Relaxed structures: Ag5In

In Ag5In, every Ag atom was replaced by Cu, Pd or Au. Each began in the structure of Ag5In, and the atoms and the lattice relaxed within its symmetry.

Ag5In (R32), relaxed in BEEF-vdW (VASP):
{"group": "R32", "cell": {"a": 5.194, "c": 14.858}, "sites": [["Ag", "6c", 0, 0, 0.1668], ["Ag", "9d", 0, 0.332, 0], ["In", "3b", 0, 0, 0.5]]}

Ag5In (R32), relaxed in r2SCAN+SOC (our DFT code):
{"group": "R32", "cell": {"a": 5.068, "c": 14.501}, "sites": [["Ag", "6c", 0, 0, 0.1662], ["Ag", "9d", 0, 0.333, 0], ["In", "3b", 0, 0, 0.5]]}

Cu5In (R32), relaxed in r2SCAN (our DFT code):
{"group": "R32", "cell": {"a": 4.571, "c": 12.968}, "sites": [["Cu", "6c", 0, 0, 0.1682], ["Cu", "9d", 0, 0.3225, 0], ["In", "3b", 0, 0, 0.5]]}

Cu5In (R32), relaxed in PBEsol (our DFT code):
{"group": "R32", "cell": {"a": 4.55, "c": 12.902}, "sites": [["Cu", "6c", 0, 0, 0.1683], ["Cu", "9d", 0, 0.3227, 0], ["In", "3b", 0, 0, 0.5]]}

Cu5In (R32), relaxed in r2SCAN+SOC (our DFT code):
{"group": "R32", "cell": {"a": 4.572, "c": 12.96}, "sites": [["Cu", "6c", 0, 0, 0.1682], ["Cu", "9d", 0, 0.3225, 0], ["In", "3b", 0, 0, 0.5]]}

Cu5In (R32), relaxed in HSE06 (our DFT code):
{"group": "R32", "cell": {"a": 4.633, "c": 13.136}, "sites": [["Cu", "6c", 0, 0, 0.1674], ["Cu", "9d", 0, 0.3246, 0], ["In", "3b", 0, 0, 0.5]]}

Pd5In (R32), relaxed in r2SCAN+SOC (our DFT code):
{"group": "R32", "cell": {"a": 4.832, "c": 13.902}, "sites": [["In", "3b", 0, 0, 0.5], ["Pd", "6c", 0, 0, 0.1671], ["Pd", "9d", 0, 0.3307, 0]]}

Pd5In (R32), relaxed in HSE06 (our DFT code):
{"group": "R32", "cell": {"a": 4.841, "c": 13.89}, "sites": [["In", "3b", 0, 0, 0.5], ["Pd", "6c", 0, 0, "1/6"], ["Pd", "9d", 0, 0.3316, 0]]}

Au5In (R32), relaxed in BEEF-vdW (VASP):
{"group": "R32", "cell": {"a": 5.171, "c": 14.992}, "sites": [["Au", "6c", 0, 0, 0.1688], ["Au", "9d", 0, 0.3307, 0], ["In", "3b", 0, 0, 0.5]]}

Au5In (R32), relaxed in r2SCAN+SOC (our DFT code):
{"group": "R32", "cell": {"a": 5.043, "c": 14.642}, "sites": [["Au", "6c", 0, 0, 0.1687], ["Au", "9d", 0, 0.331, 0], ["In", "3b", 0, 0, 0.5]]}

Pd5In (R32), held on the lattice of Ag5In, relaxed in r2SCAN (our DFT code):
{"group": "R32", "cell": {"a": 5.069, "c": 14.516}, "sites": [["In", "3b", 0, 0, 0.5], ["Pd", "6c", 0, 0, 0.1669], ["Pd", "9d", 0, 0.3306, 0]]}

Pd5In (R32), held on the lattice of Ag5In, relaxed in PBEsol (our DFT code):
{"group": "R32", "cell": {"a": 5.013, "c": 14.333}, "sites": [["In", "3b", 0, 0, 0.5], ["Pd", "6c", 0, 0, 0.1671], ["Pd", "9d", 0, 0.3294, 0]]}

Pd5In (R32), held on the lattice of Ag5In, relaxed in r2SCAN+SOC (our DFT code):
{"group": "R32", "cell": {"a": 5.068, "c": 14.502}, "sites": [["In", "3b", 0, 0, 0.5], ["Pd", "6c", 0, 0, 0.167], ["Pd", "9d", 0, 0.33, 0]]}

Pd5In (R32), held on the lattice of Ag5In, relaxed in HSE06 (our DFT code):
{"group": "R32", "cell": {"a": 5.122, "c": 14.517}, "sites": [["In", "3b", 0, 0, 0.5], ["Pd", "6c", 0, 0, 0.1662], ["Pd", "9d", 0, 0.3324, 0]]}
